Relaxed structures from a DFT study of SiH3SiH2SiH2 adsorbed on Si-terminated C54-TiSi2(111) precovered with 8.8 Br per nm²

They can include metastable forms and reference structures, such as a clean host or a free molecule. Learned potentials proposed many of the starting structures, and made any amorphous part.

A slab (Br12H7Si51Ti24), relaxed in rev-vdW-DF2 with the first 30 atoms held:
94
Lattice="11.8869 0 0 -3.2621 11.4608 0 0 0 27.5" pbc="T T F"
Si 0.07 2.651 6
Si 6.014 2.651 6
Si 2.945 6.471 6
Si 8.889 6.471 6
Si -0.123 10.292 6
Si 5.82 10.292 6
Si 3.042 1.896 6.934
Si 8.986 1.896 6.934
Si -0.026 5.716 6.934
Si 5.917 5.716 6.934
Si 2.849 9.536 6.934
Si 8.792 9.536 6.934
Ti 5.072 0.384 7.256
Ti 11.016 0.384 7.256
Ti 2.004 4.204 7.256
Ti 7.947 4.204 7.256
Ti -1.065 8.024 7.256
Ti 4.879 8.024 7.256
Ti -0.968 3.448 8.19
Ti 4.975 3.448 8.19
Ti 1.907 7.269 8.19
Ti 7.85 7.269 8.19
Ti -1.162 11.089 8.19
Ti 4.782 11.089 8.19
Si 1.062 1.936 8.512
Si 7.005 1.936 8.512
Si 3.937 5.757 8.512
Si 9.88 5.757 8.512
Si 0.868 9.577 8.512
Si 6.812 9.577 8.512
Si 3.94 1.223 9.449
Si 9.924 1.24 9.422
Si 0.906 5.037 9.422
Si 6.867 5.029 9.398
Si -2.123 8.8 9.433
Si 3.78 8.833 9.433
Si 2.902 3.507 9.65
Si 8.851 3.492 9.722
Si -0.158 7.28 9.749
Si 5.772 7.283 9.737
Si 8.631 11.094 9.661
Si 2.673 11.173 9.679
Si -0.046 2.668 10.477
Si 2.833 6.522 10.537
Si 6.002 2.73 10.6
Si 8.792 6.414 10.713
Si -0.146 10.337 10.747
Si 5.862 10.396 10.719
Ti 4.909 5.036 11.028
Ti 7.776 8.764 11.007
Ti 7.975 1.185 11.055
Ti 1.98 1.204 11.248
Ti -0.984 4.943 11.191
Ti 1.833 8.815 11.161
Ti 1.993 4.289 11.846
Si 3.78 10.277 11.772
Ti 10.947 0.418 11.937
Si 3.962 2.74 11.912
Si -2.258 10.332 11.872
Ti 4.987 0.414 11.979
Ti 7.799 4.138 11.969
Ti -1.294 7.92 11.98
Ti 4.628 7.882 11.997
Si 0.941 6.532 12.086
Si 9.851 2.688 12.248
Si 6.853 6.476 12.189
Si 0.289 2.623 12.895
Si 5.838 3.172 13.249
Si 6.995 9.432 13.284
Br 3.878 5.528 13.415
Br 7.209 0.443 13.613
Si 8.432 7.524 13.559
Si 2.248 7.825 13.587
Br -1.111 5.867 13.687
Si 1.291 9.995 13.746
Br 3.001 0.944 13.754
Br -0.944 9.255 14.296
Br 8.779 3.408 14.376
Br 5.152 8.654 14.526
Br 7.448 11.357 14.553
Br 0.564 2.947 15.189
Br 5.414 3.186 15.522
H 1.615 5.483 15.546
Si 1.918 6.928 15.771
Br 8.378 7.272 15.849
Br 1.858 10.535 15.934
H 0.697 7.577 16.337
H 4.889 6.302 16.708
Si 3.698 6.969 17.32
H 4.928 9.956 17.366
Si 4.301 9.003 18.327
H 3.19 6.069 18.409
H 3.101 9.643 18.941
H 5.288 8.699 19.407

A slab (Br12H7Si51Ti24), relaxed in rev-vdW-DF2 with the first 30 atoms held:
94
Lattice="11.8869 0 0 -3.2621 11.4608 0 0 0 27.5" pbc="T T F"
Si 0.07 2.651 6
Si 6.014 2.651 6
Si 2.945 6.471 6
Si 8.889 6.471 6
Si -0.123 10.292 6
Si 5.82 10.292 6
Si 3.042 1.896 6.934
Si 8.986 1.896 6.934
Si -0.026 5.716 6.934
Si 5.917 5.716 6.934
Si 2.849 9.536 6.934
Si 8.792 9.536 6.934
Ti 5.072 0.384 7.256
Ti 11.016 0.384 7.256
Ti 2.004 4.204 7.256
Ti 7.947 4.204 7.256
Ti -1.065 8.024 7.256
Ti 4.879 8.024 7.256
Ti -0.968 3.448 8.19
Ti 4.975 3.448 8.19
Ti 1.907 7.269 8.19
Ti 7.85 7.269 8.19
Ti -1.162 11.089 8.19
Ti 4.782 11.089 8.19
Si 1.062 1.936 8.512
Si 7.005 1.936 8.512
Si 3.937 5.757 8.512
Si 9.88 5.757 8.512
Si 0.868 9.577 8.512
Si 6.812 9.577 8.512
Si 9.917 1.232 9.413
Si 0.924 5.034 9.425
Si 6.847 4.999 9.401
Si -2.117 8.822 9.44
Si 3.796 8.844 9.427
Si 3.955 1.217 9.461
Si 2.691 11.165 9.645
Si 2.926 3.474 9.706
Si 8.818 3.482 9.731
Si -0.164 7.27 9.731
Si 5.805 7.277 9.707
Si 8.628 11.094 9.672
Si -0.015 2.698 10.462
Si 2.842 6.571 10.527
Si 5.907 2.712 10.709
Si 8.735 6.368 10.66
Si -0.149 10.316 10.717
Si 5.871 10.386 10.802
Ti 4.84 5.053 10.94
Ti 7.94 1.183 11.007
Ti 7.808 8.72 11.11
Ti 2.027 1.216 11.22
Ti -1.02 4.966 11.174
Ti 1.807 8.805 11.202
Si 3.704 10.301 11.759
Ti 4.937 0.412 11.872
Ti 1.964 4.268 11.897
Ti -1.271 7.931 11.943
Ti 4.737 7.995 11.906
Si -2.235 10.342 11.879
Ti 10.983 0.436 11.956
Ti 7.75 4.099 12.064
Si 0.95 6.544 12.103
Si 9.832 2.664 12.206
Si 6.702 6.355 12.219
Si 4.081 2.923 12.272
Si 0.283 2.578 12.799
Si 3.33 6.221 12.929
Si 6.796 9.756 13.12
Si 8.21 7.619 13.426
Br 7.006 0.636 13.481
Br -1.62 5.877 13.539
Br 3.156 0.702 13.663
Si 5.702 3.645 13.901
Si 1.377 8.954 13.896
Br -1.033 9.155 14.32
Br 5.048 8.937 14.428
Br 8.861 3.186 14.451
Br 7.671 11.374 14.643
Br 1.271 3.61 14.66
Br 4.55 5.402 15.113
Br 1.476 7.051 15.283
Br 8.093 7.564 15.693
Br 1.974 10.304 15.714
H 6.67 1.389 16.148
Si 5.868 2.649 16.096
H 4.463 2.308 16.497
H 7.958 4.831 17.163
Si 6.815 4.051 17.73
H 5.811 5.014 18.28
H 8.676 1.737 18.81
Si 7.621 2.615 19.402
H 6.515 1.748 19.907
H 8.209 3.363 20.553

A slab (Br12Si48Ti24), relaxed in rev-vdW-DF2 with the first 30 atoms held:
84
Lattice="11.8869 0 0 -3.2621 11.4608 0 0 0 27.5" pbc="T T F"
Si 0.07 2.651 6
Si 6.014 2.651 6
Si 2.945 6.471 6
Si 8.889 6.471 6
Si -0.123 10.292 6
Si 5.82 10.292 6
Si 3.042 1.896 6.934
Si 8.986 1.896 6.934
Si -0.026 5.716 6.934
Si 5.917 5.716 6.934
Si 2.849 9.536 6.934
Si 8.792 9.536 6.934
Ti 5.072 0.384 7.256
Ti 11.016 0.384 7.256
Ti 2.004 4.204 7.256
Ti 7.947 4.204 7.256
Ti -1.065 8.024 7.256
Ti 4.879 8.024 7.256
Ti -0.968 3.448 8.19
Ti 4.975 3.448 8.19
Ti 1.907 7.269 8.19
Ti 7.85 7.269 8.19
Ti -1.162 11.089 8.19
Ti 4.782 11.089 8.19
Si 1.062 1.936 8.512
Si 7.005 1.936 8.512
Si 3.937 5.757 8.512
Si 9.88 5.757 8.512
Si 0.868 9.577 8.512
Si 6.812 9.577 8.512
Si 3.933 1.23 9.441
Si 9.904 1.226 9.412
Si 0.907 5.029 9.416
Si 6.846 5.009 9.394
Si -2.119 8.828 9.434
Si 3.796 8.825 9.414
Si 2.909 3.517 9.709
Si 8.834 3.479 9.733
Si -0.168 7.277 9.722
Si 5.788 7.282 9.729
Si 8.636 11.096 9.675
Si 2.661 11.182 9.662
Si -0.069 2.662 10.439
Si 8.773 6.399 10.636
Si 2.831 6.528 10.572
Si 5.981 2.719 10.668
Si -0.176 10.338 10.722
Si 5.892 10.379 10.797
Ti 7.962 1.167 11.048
Ti 4.883 5.04 11.005
Ti 1.805 8.836 11.03
Ti 7.813 8.729 11.09
Ti 1.992 1.214 11.209
Ti -1.017 4.958 11.16
Si 3.751 10.253 11.724
Ti -1.275 7.962 11.938
Si -2.252 10.354 11.896
Ti 4.939 0.34 11.96
Ti 10.972 0.435 11.964
Si 3.995 2.731 12.019
Ti 7.812 4.129 12.021
Ti 2.037 4.32 11.986
Ti 4.667 7.89 11.963
Si 0.899 6.559 12.063
Si 6.838 6.42 12.155
Si 9.821 2.657 12.27
Si 0.277 2.652 12.762
Si 6.795 9.729 13.15
Si 5.778 3.366 13.396
Si 2.299 7.777 13.416
Br 4.017 5.641 13.489
Br -1.575 5.86 13.517
Si 8.275 7.695 13.453
Br 7.087 0.51 13.578
Br 2.974 0.798 13.746
Si 1.354 9.867 13.877
Br -0.817 9.039 14.376
Br 8.829 3.227 14.458
Br 5.108 8.823 14.52
Br 7.676 11.376 14.643
Br 1.216 3.755 14.659
Br 5.414 3.259 15.665
Br 8.232 7.546 15.721
Br 1.898 10.468 16.027
